Relaxed structures from a DFT study of the Σ3 (11-1)/(-1-15)[1-10] asymmetric tilt grain boundary in bcc W

They can include metastable forms and reference structures, such as a clean host or a free molecule. Learned potentials proposed many of the starting structures, and made any amorphous part.

One form of the boundary (W88), relaxed in r2SCAN:
88
Lattice="4.4816 0 0 -2.2408 11.6436 -0.0091 2.2408 5.1954 27.1035" pbc="T T T"
W 0 2.585 0.461
W 2.241 6.469 0.451
W 0 10.35 0.456
W 2.241 3.878 1.374
W 0 7.764 1.377
W 2.241 11.64 1.38
W 2.241 1.284 2.289
W 0 5.179 2.284
W 2.241 9.055 2.289
W 0 2.586 3.201
W 2.241 6.471 3.189
W 0 10.343 3.208
W 2.241 3.883 4.082
W 0 7.757 4.122
W 2.241 11.64 4.124
W 2.241 1.297 5.018
W 2.241 9.062 5.025
W 0 5.17 5.056
W 4.482 2.558 5.946
W 2.241 6.537 5.918
W 0 10.328 5.956
W 2.241 4.119 6.775
W 0 7.745 6.847
W 2.241 11.558 6.906
W 2.241 1.744 7.706
W 2.241 8.934 7.849
W 4.482 4.061 8.257
W 0 10.929 8.616
W 2.241 6.294 8.754
W 2.241 13.146 9.171
W 0 8.414 9.489
W 2.241 3.667 9.739
W 2.241 10.562 10.086
W 4.482 5.832 10.278
W 0 12.71 10.703
W 2.241 7.968 10.94
W 4.482 3.234 11.272
W 0 10.12 11.608
W 2.241 5.389 11.855
W 2.241 12.281 12.202
W 4.482 7.539 12.473
W 2.241 2.803 12.795
W 2.241 9.698 13.113
W 4.482 4.966 13.36
W 0 11.852 13.748
W 2.241 7.12 13.994
W 2.241 14.015 14.313
W 0 9.279 14.634
W 2.241 4.537 14.906
W 2.241 11.429 15.252
W 4.482 6.698 15.499
W 0 13.584 15.836
W 2.241 8.85 16.168
W 4.482 4.108 16.405
W 0 10.985 16.83
W 2.241 6.255 17.021
W 2.241 13.151 17.369
W 4.482 8.403 17.618
W 2.241 3.672 17.937
W 2.241 10.523 18.354
W 4.482 5.889 18.491
W 0 12.757 18.85
W 2.241 7.884 19.259
W 2.241 15.074 19.402
W 2.241 5.26 20.201
W 4.482 9.072 20.261
W 2.241 12.699 20.333
W 4.482 6.49 21.151
W 2.241 10.281 21.189
W 0 14.259 21.162
W 2.241 7.756 22.083
W 4.482 11.647 22.052
W 2.241 15.521 22.09
W 2.241 5.178 22.983
W 4.482 9.061 22.986
W 2.241 12.934 23.025
W 4.482 6.475 23.899
W 2.241 10.347 23.919
W 4.482 14.232 23.906
W 2.241 7.763 24.818
W 4.482 11.638 24.824
W 2.241 15.533 24.819
W 2.241 5.177 25.728
W 4.482 9.053 25.731
W 2.241 12.94 25.734
W 4.482 14.233 26.647
W 4.482 6.467 26.651
W 2.241 10.348 26.656
